Relaxed point defects in HfGaPtLi (F-43m)

Each is one defect in a periodic cell, named by the atoms that it adds and removes. Nearby atoms may have rearranged, and its site needn't be the most stable one. Unless it was free, the lattice is the bulk crystal's, which may come from another functional.

One Hf vacancy (Ga27Hf26Li27Pt27, charge -4), relaxed in r2SCAN+rVV10:
107
Lattice="-9.3762 0 9.3762 0 9.3762 9.3762 -9.3762 9.3762 0" pbc="T T T"
Hf -3.077 3.085 0.05
Hf -6.297 6.302 0.045
Li -0.96 0.966 0.96
Li -8.401 8.408 0.973
Li -4.686 4.694 1.534
Hf -3.08 0.053 3.079
Hf -6.242 3.136 3.13
Ga -3.107 3.104 3.111
Hf -0.049 3.083 3.078
Hf -9.328 6.303 3.081
Ga -6.263 6.259 3.111
Hf -3.13 6.253 3.131
Hf -6.295 9.332 3.079
Ga -9.372 9.372 3.153
Li -4.686 1.542 4.687
Li -7.838 4.693 4.686
Pt -4.685 4.685 4.688
Li -1.535 4.694 4.686
Li -10.942 7.814 4.662
Pt -7.809 7.805 4.722
Li -4.687 7.844 4.687
Pt -10.941 10.935 4.728
Li -7.807 10.948 4.661
Hf -3.13 3.14 6.245
Ga -9.384 6.239 6.244
Hf -12.5 6.255 6.249
Hf -6.246 6.253 6.244
Ga -12.506 9.358 6.245
Ga -6.242 9.38 6.245
Ga -9.364 12.503 6.246
Hf -6.296 0.053 6.296
Hf -9.325 3.085 6.297
Ga -6.263 3.104 6.267
Ga -3.109 6.26 6.267
Hf -0.046 6.302 6.294
Hf -3.079 9.332 6.298
Hf -9.373 9.381 6.259
Li -10.941 4.668 7.807
Pt -7.808 4.722 7.812
Li -4.689 4.695 7.838
Li -14.089 7.814 7.808
Pt -10.938 7.809 7.814
Li -7.799 7.806 7.8
Pt -4.724 7.803 7.813
Pt -14.023 10.936 7.811
Pt -7.81 10.935 7.813
Li -4.661 10.95 7.808
Li -10.952 10.958 7.798
Pt -10.939 14.027 7.812
Li -7.81 14.095 7.808
Li -8.41 0.97 8.41
Li -0.974 8.405 8.4
Hf -6.297 3.086 9.326
Hf -3.08 6.301 9.328
Ga -9.375 3.15 9.377
Ga -12.506 6.239 9.366
Ga -6.242 6.239 9.389
Hf -9.375 6.267 9.375
Ga -15.597 9.372 9.38
Hf -12.491 9.383 9.376
Ga -9.373 9.372 9.377
Hf -6.258 9.383 9.375
Ga -3.15 9.373 9.374
Ga -12.505 12.503 9.387
Hf -9.376 12.498 9.375
Ga -6.241 12.502 9.367
Ga -9.373 15.598 9.377
Pt -10.94 4.719 10.944
Li -7.81 4.668 10.943
Pt -14.028 7.803 10.942
Pt -7.812 7.808 10.94
Li -4.662 7.815 10.942
Li -14.089 10.95 10.941
Pt -10.937 10.935 10.941
Pt -4.72 10.935 10.943
Pt -7.809 14.02 10.943
Pt -14.063 14.058 10.92
Li -10.942 14.095 10.941
Li -10.951 7.807 10.95
Pt -17.13 10.994 10.997
Li -7.799 10.959 10.951
Pt -10.994 17.131 10.997
Ga -9.363 6.24 12.509
Hf -6.248 6.255 12.501
Ga -12.506 9.38 12.509
Hf -9.375 9.382 12.492
Ga -6.241 9.358 12.509
Ga -15.614 12.504 12.513
Hf -12.5 12.508 12.502
Ga -9.384 12.502 12.51
Ga -12.507 15.61 12.512
Pt -10.939 7.804 14.031
Pt -7.807 10.935 14.026
Li -7.808 7.816 14.088
Pt -14.062 10.913 14.065
Li -10.943 10.948 14.09
Pt -17.207 14.059 14.063
Li -14.063 14.067 14.063
Pt -10.916 14.058 14.067
Pt -14.063 17.201 14.065
Ga -9.376 9.373 15.6
Hf -15.625 12.507 15.626
Ga -12.509 12.505 15.618
Ga -15.616 15.611 15.62
Pt -10.993 10.995 17.132
Pt -17.131 17.132 17.133
Pt -14.06 14.059 17.211

Li in place of one Hf atom (Ga27Hf26Li28Pt27, charge -3), relaxed in r2SCAN+rVV10:
108
Lattice="-9.3762 0 9.3762 0 9.3762 9.3762 -9.3762 9.3762 0" pbc="T T T"
Hf -3.109 3.114 0.024
Hf -6.271 6.278 0.025
Li -1.337 1.339 1.337
Li -8.038 8.052 1.339
Li -4.689 4.691 1.552
Hf -3.11 0.03 3.109
Hf -6.248 3.137 3.133
Ga -3.108 3.101 3.109
Hf -0.025 3.115 3.106
Hf -9.354 6.277 3.108
Ga -6.268 6.263 3.111
Hf -3.132 6.252 3.131
Ga -9.375 9.371 3.111
Hf -6.272 9.358 3.109
Li -4.69 1.555 4.689
Li -7.824 4.69 4.688
Pt -4.689 4.682 4.691
Li -1.554 4.691 4.687
Li -10.936 7.819 4.67
Pt -7.813 7.805 4.716
Li -4.689 7.824 4.689
Pt -10.939 10.932 4.71
Li -7.817 10.936 4.67
Hf -3.134 3.135 6.245
Ga -9.383 6.239 6.249
Hf -6.248 6.251 6.249
Ga -12.507 9.363 6.249
Ga -6.245 9.376 6.249
Ga -9.371 12.5 6.247
Hf -6.273 0.029 6.269
Hf -9.355 3.113 6.273
Ga -6.27 3.101 6.271
Hf -12.504 6.257 6.252
Ga -3.109 6.261 6.271
Hf -0.025 6.275 6.269
Hf -9.379 9.382 6.257
Hf -3.109 9.358 6.269
Li -10.935 4.672 7.815
Pt -7.812 4.702 7.817
Li -4.692 4.69 7.822
Li -14.086 7.818 7.819
Pt -10.938 7.807 7.817
Li -7.808 7.808 7.809
Pt -4.709 7.806 7.817
Pt -14.045 10.931 7.815
Li -10.949 10.947 7.805
Pt -7.814 10.932 7.817
Li -4.672 10.939 7.818
Pt -10.94 14.033 7.816
Li -7.821 14.085 7.817
Li -8.048 1.334 8.05
Li -1.349 8.032 8.033
Ga -9.378 3.102 9.379
Hf -6.273 3.113 9.354
Ga -12.507 6.24 9.372
Ga -6.246 6.24 9.387
Hf -9.378 6.262 9.377
Hf -3.111 6.275 9.355
Ga -15.644 9.372 9.381
Hf -12.498 9.382 9.378
Ga -9.377 9.371 9.379
Hf -6.259 9.382 9.377
Ga -3.109 9.372 9.376
Li -0.014 9.368 9.369
Ga -12.508 12.5 9.386
Hf -9.378 12.502 9.377
Ga -6.246 12.501 9.373
Ga -9.377 15.641 9.379
Pt -10.94 4.706 10.941
Li -7.821 4.672 10.937
Pt -14.04 7.808 10.943
Li -10.947 7.81 10.945
Pt -7.815 7.807 10.941
Li -4.671 7.821 10.935
Li -14.085 10.939 10.935
Pt -10.939 10.932 10.941
Pt -4.714 10.932 10.944
Li -7.811 10.951 10.947
Pt -7.813 14.038 10.941
Pt -14.065 14.059 10.938
Li -10.937 14.087 10.935
Pt -17.141 10.985 10.992
Pt -10.989 17.138 10.99
Ga -9.369 6.24 12.509
Hf -6.253 6.257 12.502
Ga -12.507 9.377 12.51
Hf -9.379 9.382 12.498
Ga -6.248 9.363 12.51
Ga -15.624 12.499 12.509
Hf -12.504 12.507 12.502
Ga -9.383 12.501 12.511
Ga -12.505 15.617 12.508
Pt -10.937 7.805 14.043
Pt -7.814 10.933 14.048
Li -7.819 7.822 14.083
Pt -14.065 10.929 14.067
Li -10.939 10.938 14.085
Pt -17.194 14.059 14.066
Li -14.066 14.064 14.064
Pt -10.935 14.059 14.067
Pt -14.064 17.187 14.066
Ga -9.381 9.372 15.649
Hf -15.63 12.507 15.628
Ga -12.508 12.5 15.626
Ga -15.624 15.616 15.627
Pt -10.993 10.986 17.142
Pt -17.142 17.136 17.142
Pt -14.065 14.059 17.198

One Hf vacancy (Ga27Hf26Li27Pt27, charge -3, atomic moments summing to 0.7 μB), relaxed in r2SCAN+rVV10:
107
Lattice="-9.3762 0 9.3762 0 9.3762 9.3762 -9.3762 9.3762 0" pbc="T T T"
Hf -3.075 3.086 0.046
Hf -6.294 6.294 0.064
Li -0.961 0.971 0.965
Li -8.393 8.416 0.991
Li -4.682 4.687 1.543
Hf -3.075 0.052 3.079
Hf -6.244 3.132 3.134
Ga -3.109 3.109 3.117
Hf -0.042 3.085 3.082
Hf -9.318 6.294 3.09
Ga -6.26 6.257 3.121
Hf -3.131 6.252 3.133
Hf -6.29 9.327 3.089
Ga -9.38 9.361 3.166
Li -4.685 1.54 4.69
Li -7.832 4.688 4.693
Pt -4.685 4.679 4.693
Li -1.541 4.687 4.686
Li -10.939 7.811 4.676
Pt -7.808 7.802 4.726
Li -4.687 7.839 4.691
Pt -10.94 10.932 4.727
Li -7.803 10.945 4.672
Hf -6.247 6.251 6.248
Ga -6.242 9.377 6.25
Ga -9.363 12.499 6.248
Hf -6.3 0.057 6.305
Hf -9.332 3.088 6.301
Ga -6.264 3.11 6.272
Hf -3.13 3.133 6.251
Ga -9.383 6.238 6.252
Hf -12.5 6.257 6.255
Ga -3.115 6.258 6.266
Hf -0.058 6.295 6.293
Hf -3.085 9.327 6.297
Ga -12.506 9.357 6.251
Hf -9.372 9.38 6.266
Li -10.941 4.674 7.81
Pt -7.808 4.719 7.816
Li -4.692 4.689 7.837
Li -14.081 7.811 7.816
Pt -10.939 7.809 7.817
Li -7.8 7.805 7.805
Pt -4.725 7.8 7.815
Pt -14.029 10.934 7.817
Pt -7.81 10.935 7.816
Li -4.669 10.947 7.808
Li -10.951 10.955 7.805
Pt -10.941 14.025 7.815
Li -7.809 14.087 7.81
Li -8.412 0.98 8.42
Li -0.987 8.413 8.401
Hf -6.298 3.089 9.336
Hf -3.085 6.293 9.322
Ga -9.375 3.157 9.38
Ga -12.503 6.237 9.372
Ga -6.245 6.238 9.392
Hf -9.376 6.268 9.379
Ga -15.589 9.358 9.374
Hf -12.491 9.382 9.382
Ga -9.374 9.37 9.381
Hf -6.261 9.382 9.377
Ga -3.159 9.362 9.385
Ga -12.509 12.5 9.393
Hf -9.376 12.493 9.38
Ga -6.24 12.499 9.372
Ga -9.371 15.57 9.379
Pt -10.94 4.713 10.949
Li -7.809 4.674 10.946
Pt -14.03 7.8 10.948
Pt -7.812 7.808 10.944
Li -4.672 7.812 10.941
Li -14.085 10.948 10.95
Pt -10.938 10.934 10.946
Pt -4.715 10.933 10.947
Pt -14.062 14.062 10.927
Li -10.945 14.09 10.947
Li -10.95 7.807 10.953
Pt -17.13 10.988 11.001
Li -7.803 10.956 10.954
Pt -7.809 14.019 10.95
Pt -10.979 17.132 10.985
Ga -9.365 6.238 12.51
Hf -6.25 6.258 12.503
Ga -12.506 9.377 12.513
Hf -9.378 9.382 12.494
Ga -6.243 9.358 12.512
Ga -15.613 12.502 12.518
Hf -12.501 12.506 12.506
Ga -9.386 12.499 12.516
Ga -12.508 15.602 12.515
Pt -10.942 7.801 14.037
Pt -7.809 10.934 14.036
Li -7.811 7.814 14.083
Pt -14.062 10.911 14.07
Li -10.949 10.947 14.091
Pt -17.207 14.063 14.07
Li -14.062 14.061 14.066
Pt -10.918 14.062 14.069
Pt -14.064 17.205 14.07
Ga -9.367 9.36 15.595
Hf -15.625 12.506 15.63
Ga -12.51 12.504 15.62
Ga -15.616 15.602 15.624
Pt -10.993 10.987 17.136
Pt -14.064 14.063 17.214
Pt -17.148 17.134 17.152

Li in place of one Ga atom (Ga26Hf27Li28Pt27, charge -2), relaxed in r2SCAN+rVV10:
108
Lattice="-9.3762 0 9.3762 0 9.3762 9.3762 -9.3762 9.3762 0" pbc="T T T"
Li -1.551 1.57 1.563
Li -4.686 4.694 1.558
Li -7.809 7.829 1.564
Hf -3.125 0.007 3.124
Hf -6.251 3.133 3.124
Ga -3.115 3.122 3.125
Hf -9.378 6.26 3.124
Ga -6.249 6.256 3.125
Ga -9.366 9.381 3.119
Li -4.687 1.566 4.686
Li -7.815 4.693 4.687
Pt -4.688 4.682 4.687
Li -1.551 4.689 4.682
Li -10.939 7.818 4.683
Pt -7.817 7.802 4.694
Li -4.692 7.829 4.682
Pt -10.944 10.928 4.694
Li -7.782 10.977 4.653
Hf -6.251 0.007 6.25
Ga -3.126 6.246 6.248
Hf -9.371 9.388 6.244
Ga -6.243 9.381 6.242
Ga -9.366 12.505 6.242
Hf -9.377 3.133 6.251
Ga -6.249 3.122 6.261
Hf -3.125 3.132 6.25
Ga -9.377 6.249 6.253
Hf -6.251 6.26 6.251
Ga -12.498 9.37 6.252
Li -7.811 1.57 7.823
Li -10.939 4.688 7.811
Pt -7.817 4.688 7.808
Li -4.692 4.689 7.823
Li -14.067 7.818 7.81
Pt -10.937 7.81 7.813
Li -7.811 7.818 7.811
Pt -4.685 7.81 7.813
Li -1.563 7.82 7.811
Pt -14.057 10.928 7.807
Li -10.938 10.944 7.81
Pt -7.817 10.927 7.821
Li -4.691 10.946 7.799
Pt -10.938 14.062 7.814
Li -7.81 14.065 7.799
Hf -12.501 3.133 9.373
Ga -9.366 3.117 9.385
Ga -12.497 6.249 9.373
Ga -6.244 6.239 9.385
Hf -15.627 6.26 9.373
Hf -9.372 6.254 9.379
Hf -3.118 6.267 9.367
Ga -15.632 9.381 9.384
Hf -12.505 9.387 9.378
Ga -9.376 9.37 9.374
Hf -6.251 9.383 9.374
Ga -3.126 9.376 9.378
Hf -15.627 12.509 9.396
Ga -12.509 12.505 9.385
Hf -9.377 12.509 9.373
Ga -6.249 12.498 9.367
Ga -9.373 15.622 9.379
Pt -10.943 4.688 10.933
Pt -14.057 7.803 10.933
Li -10.938 7.818 10.939
Pt -7.817 7.814 10.934
Li -4.691 7.806 10.939
Pt -17.198 10.925 10.929
Pt -10.93 10.927 10.933
Li -7.814 10.942 10.935
Pt -4.688 10.936 10.94
Pt -14.052 14.071 10.929
Li -10.951 14.065 10.94
Pt -7.81 14.058 10.94
Pt -10.937 17.186 10.938
Li -7.784 4.664 10.966
Li -14.092 10.968 10.96
Ga -9.366 6.239 12.507
Hf -12.5 6.26 12.5
Hf -15.627 9.407 12.5
Ga -12.508 9.381 12.508
Hf -9.377 9.383 12.5
Ga -6.249 9.363 12.502
Hf -18.732 12.509 12.5
Li -15.626 12.505 12.5
Hf -12.524 12.508 12.499
Ga -9.384 12.498 12.501
Hf -15.627 15.614 12.5
Ga -12.509 15.615 12.496
Li -14.093 14.038 14.033
Pt -10.938 7.81 14.066
Li -7.811 7.806 14.059
Pt -14.053 10.925 14.074
Li -10.951 10.947 14.059
Pt -7.811 10.936 14.063
Pt -17.198 14.07 14.074
Pt -10.932 14.064 14.07
Pt -14.057 17.192 14.07
Hf -9.384 6.267 15.633
Hf -12.495 9.377 15.632
Ga -9.373 9.376 15.625
Hf -15.628 12.509 15.604
Ga -12.509 12.493 15.618
Ga -15.631 15.615 15.618
Hf -12.506 15.63 15.621
Pt -10.938 10.934 17.19
Pt -14.056 14.065 17.196
Pt -17.189 17.186 17.19
Hf -9.384 9.377 18.743
